Relaxed crystal structures

GaTiN (R-3m), relaxed in r2SCAN:
{"group": "R-3m", "cell": {"a": 3.337, "c": 26.738}, "sites": [["Ga", "6c", 0, 0, 0.1327], ["Ti", "6c", 0, 0, 0.2889], ["N", "6c", 0, 0, 0.3666]]}

GaTiN (P3m1), relaxed in r2SCAN:
{"group": "P3m1", "cell": {"a": 2.988, "c": 14.974}, "sites": [["Ti", "1a", 0, 0, 0], ["N", "1b", "1/3", "2/3", 0.075], ["Ti", "1c", "2/3", "1/3", 0.1565], ["N", "1a", 0, 0, 0.2386], ["Ti", "1b", "1/3", "2/3", 0.3268], ["N", "1c", "2/3", "1/3", 0.3922], ["Ga", "1c", "2/3", "1/3", 0.5255], ["Ga", "1b", "1/3", "2/3", 0.6978], ["Ga", "1c", "2/3", "1/3", 0.8546]]}

GaTiN (P4/mmm), relaxed in r2SCAN:
{"group": "P4/mmm", "cell": {"a": 2.924, "c": 14.094}, "sites": [["Ti", "1a", 0, 0, 0], ["N", "1c", 0.5, 0.5, 0], ["N", "2g", 0, 0, 0.1513], ["Ti", "2h", 0.5, 0.5, 0.1482], ["Ga", "2g", 0, 0, 0.3464], ["Ga", "1d", 0.5, 0.5, 0.5]]}

GaTiN (P4/mmm), no spin, relaxed in r2SCAN:
{"group": "P4/mmm", "cell": {"a": 2.937, "c": 13.774}, "sites": [["Ti", "1a", 0, 0, 0], ["N", "1c", 0.5, 0.5, 0], ["N", "2g", 0, 0, 0.1541], ["Ti", "2h", 0.5, 0.5, 0.153], ["Ga", "2h", 0.5, 0.5, 0.361], ["Ga", "1b", 0, 0, 0.5]]}

GaTiN (P3m1), relaxed in r2SCAN:
{"group": "P3m1", "cell": {"a": 3.015, "c": 13.628}, "sites": [["Ti", "1a", 0, 0, 0], ["N", "1b", "1/3", "2/3", 0.0815], ["Ti", "1c", "2/3", "1/3", 0.1727], ["N", "1a", 0, 0, 0.2629], ["Ti", "1b", "1/3", "2/3", 0.3482], ["N", "1c", "2/3", "1/3", 0.445], ["Ga", "1a", 0, 0, 0.5328], ["Ga", "1b", "1/3", "2/3", 0.6864], ["Ga", "1c", "2/3", "1/3", 0.8426]]}

GaTiN (P3m1), relaxed in r2SCAN:
{"group": "P3m1", "cell": {"a": 3.044, "c": 9.494}, "sites": [["Ti", "1a", 0, 0, 0], ["N", "1b", "1/3", "2/3", 0.0981], ["Ga", "1b", "1/3", "2/3", 0.2971], ["N", "1c", "2/3", "1/3", 0.387], ["Ti", "1a", 0, 0, 0.5448], ["Ga", "1c", "2/3", "1/3", 0.7701]]}

GaTiN (Cmce), relaxed in r2SCAN:
{"group": "Cmce", "cell": {"a": 4.237, "b": 100.943, "c": 4.253}, "sites": [["Ga", "8f", 0, 0.0118, 0.0733], ["Ga", "8f", 0, 0.0269, 0.5735], ["Ga", "8f", 0, 0.0506, 0.4301], ["Ga", "8f", 0, 0.0659, 0.931], ["Ga", "8f", 0, 0.09, 0.0262], ["Ga", "8f", 0, 0.1073, 0.5229], ["Ti", "8f", 0, 0.135, 0.4997], ["N", "8f", 0, 0.1351, 0.0008], ["Ti", "8f", 0, 0.1558, 0.0001], ["N", "8f", 0, 0.1556, 0.5], ["Ti", "8f", 0, 0.1767, 0.5001], ["N", "8f", 0, 0.1768, 0], ["Ti", "8f", 0, 0.1978, 0], ["N", "8f", 0, 0.1976, 0.5], ["Ti", "8f", 0, 0.2186, 0.5], ["N", "8f", 0, 0.2186, 0], ["Ti", "8f", 0, 0.2394, 0], ["N", "8f", 0, 0.2396, 0.5]]}

GaTiN (P4/nmm), relaxed in r2SCAN:
{"group": "P4/nmm", "origin": 2, "cell": {"a": 2.994, "c": 110.424}, "sites": [["Ga", "2c", 0.25, 0.25, 0.0077], ["Ga", "2c", 0.25, 0.25, 0.0307], ["Ga", "2c", 0.75, 0.75, 0.0462], ["Ga", "2c", 0.75, 0.75, 0.0691], ["Ga", "2c", 0.25, 0.25, 0.0843], ["Ga", "2c", 0.25, 0.25, 0.1072], ["Ga", "2c", 0.75, 0.75, 0.1221], ["Ga", "2c", 0.75, 0.75, 0.1448], ["Ga", "2c", 0.25, 0.25, 0.1595], ["Ga", "2c", 0.25, 0.25, 0.182], ["Ga", "2c", 0.75, 0.75, 0.1969], ["Ga", "2c", 0.75, 0.75, 0.2194], ["Ga", "2c", 0.25, 0.25, 0.2351], ["Ti", "2c", 0.25, 0.25, 0.2606], ["N", "2c", 0.75, 0.75, 0.2606], ["Ti", "2c", 0.75, 0.75, 0.2795], ["N", "2c", 0.25, 0.25, 0.2794], ["Ti", "2c", 0.25, 0.25, 0.2987], ["N", "2c", 0.75, 0.75, 0.2988], ["Ti", "2c", 0.75, 0.75, 0.318], ["N", "2c", 0.25, 0.25, 0.3179], ["Ti", "2c", 0.25, 0.25, 0.337], ["N", "2c", 0.75, 0.75, 0.3371], ["Ti", "2c", 0.75, 0.75, 0.3562], ["N", "2c", 0.25, 0.25, 0.3563], ["Ti", "2c", 0.25, 0.25, 0.3755], ["N", "2c", 0.75, 0.75, 0.3754], ["Ti", "2c", 0.75, 0.75, 0.3946], ["N", "2c", 0.25, 0.25, 0.3946], ["Ti", "2c", 0.25, 0.25, 0.4138], ["N", "2c", 0.75, 0.75, 0.4137], ["Ti", "2c", 0.75, 0.75, 0.4329], ["N", "2c", 0.25, 0.25, 0.4329], ["Ti", "2c", 0.25, 0.25, 0.4521], ["N", "2c", 0.75, 0.75, 0.4521], ["Ti", "2c", 0.75, 0.75, 0.4712], ["N", "2c", 0.25, 0.25, 0.4712], ["Ti", "2c", 0.25, 0.25, 0.4904], ["N", "2c", 0.75, 0.75, 0.4904]]}

GaTiN (Pmmn), relaxed in r2SCAN:
{"group": "Pmmn", "origin": 2, "cell": {"a": 2.973, "b": 3.003, "c": 109.23}, "sites": [["Ga", "2a", 0.25, 0.25, 0.0084], ["Ga", "2b", 0.25, 0.75, 0.0289], ["Ga", "2b", 0.75, 0.25, 0.0458], ["Ga", "2a", 0.75, 0.75, 0.0663], ["Ga", "2a", 0.25, 0.25, 0.0832], ["Ga", "2b", 0.25, 0.75, 0.1039], ["Ga", "2b", 0.75, 0.25, 0.1206], ["Ga", "2a", 0.75, 0.75, 0.1412], ["Ga", "2a", 0.25, 0.25, 0.1578], ["Ga", "2b", 0.25, 0.75, 0.1781], ["Ga", "2b", 0.75, 0.25, 0.1949], ["Ga", "2a", 0.75, 0.75, 0.2153], ["Ga", "2a", 0.25, 0.25, 0.232], ["Ti", "2a", 0.25, 0.25, 0.258], ["N", "2a", 0.75, 0.75, 0.2579], ["Ti", "2a", 0.75, 0.75, 0.2771], ["N", "2a", 0.25, 0.25, 0.2769], ["Ti", "2a", 0.25, 0.25, 0.2965], ["N", "2a", 0.75, 0.75, 0.2966], ["Ti", "2a", 0.75, 0.75, 0.316], ["N", "2a", 0.25, 0.25, 0.3158], ["Ti", "2a", 0.25, 0.25, 0.3352], ["N", "2a", 0.75, 0.75, 0.3353], ["Ti", "2a", 0.75, 0.75, 0.3546], ["N", "2a", 0.25, 0.25, 0.3547], ["Ti", "2a", 0.25, 0.25, 0.3741], ["N", "2a", 0.75, 0.75, 0.374], ["Ti", "2a", 0.75, 0.75, 0.3934], ["N", "2a", 0.25, 0.25, 0.3934], ["Ti", "2a", 0.25, 0.25, 0.4128], ["N", "2a", 0.75, 0.75, 0.4128], ["Ti", "2a", 0.75, 0.75, 0.4322], ["N", "2a", 0.25, 0.25, 0.4322], ["Ti", "2a", 0.25, 0.25, 0.4516], ["N", "2a", 0.75, 0.75, 0.4516], ["Ti", "2a", 0.75, 0.75, 0.4709], ["N", "2a", 0.25, 0.25, 0.4709], ["Ti", "2a", 0.25, 0.25, 0.4903], ["N", "2a", 0.75, 0.75, 0.4903]]}

GaTiN (Pmmn), no spin, relaxed in r2SCAN:
{"group": "Pmmn", "origin": 2, "cell": {"a": 3.003, "b": 4.217, "c": 79.057}, "sites": [["Ga", "2a", 0.25, 0.25, 0.0057], ["Ga", "2a", 0.25, 0.25, 0.0373], ["Ga", "2a", 0.75, 0.75, 0.0485], ["Ga", "2a", 0.25, 0.25, 0.0715], ["Ga", "2a", 0.75, 0.75, 0.0826], ["Ga", "2a", 0.75, 0.75, 0.1142], ["Ga", "2a", 0.25, 0.25, 0.1256], ["Ga", "2a", 0.25, 0.25, 0.1573], ["Ga", "2a", 0.75, 0.75, 0.1677], ["Ga", "2a", 0.25, 0.25, 0.1911], ["Ga", "2a", 0.75, 0.75, 0.2019], ["Ga", "2a", 0.75, 0.75, 0.2331], ["Ga", "2a", 0.25, 0.25, 0.2395], ["Ti", "2b", 0.25, 0.75, 0.2642], ["N", "2a", 0.25, 0.25, 0.2647], ["Ti", "2b", 0.75, 0.25, 0.2823], ["N", "2a", 0.75, 0.75, 0.2821], ["Ti", "2b", 0.25, 0.75, 0.301], ["N", "2a", 0.25, 0.25, 0.3014], ["Ti", "2b", 0.75, 0.25, 0.3204], ["N", "2a", 0.75, 0.75, 0.3202], ["Ti", "2b", 0.25, 0.75, 0.3394], ["N", "2a", 0.25, 0.25, 0.3392], ["Ti", "2b", 0.75, 0.25, 0.3579], ["N", "2a", 0.75, 0.75, 0.3581], ["Ti", "2b", 0.25, 0.75, 0.3769], ["N", "2a", 0.25, 0.25, 0.377], ["Ti", "2b", 0.75, 0.25, 0.396], ["N", "2a", 0.75, 0.75, 0.396], ["Ti", "2b", 0.25, 0.75, 0.4149], ["N", "2a", 0.25, 0.25, 0.4148], ["Ti", "2b", 0.75, 0.25, 0.4338], ["N", "2a", 0.75, 0.75, 0.4338], ["Ti", "2b", 0.25, 0.75, 0.4527], ["N", "2a", 0.25, 0.25, 0.4527], ["Ti", "2b", 0.75, 0.25, 0.4716], ["N", "2a", 0.75, 0.75, 0.4716], ["Ti", "2b", 0.25, 0.75, 0.4906], ["N", "2a", 0.25, 0.25, 0.4905]]}
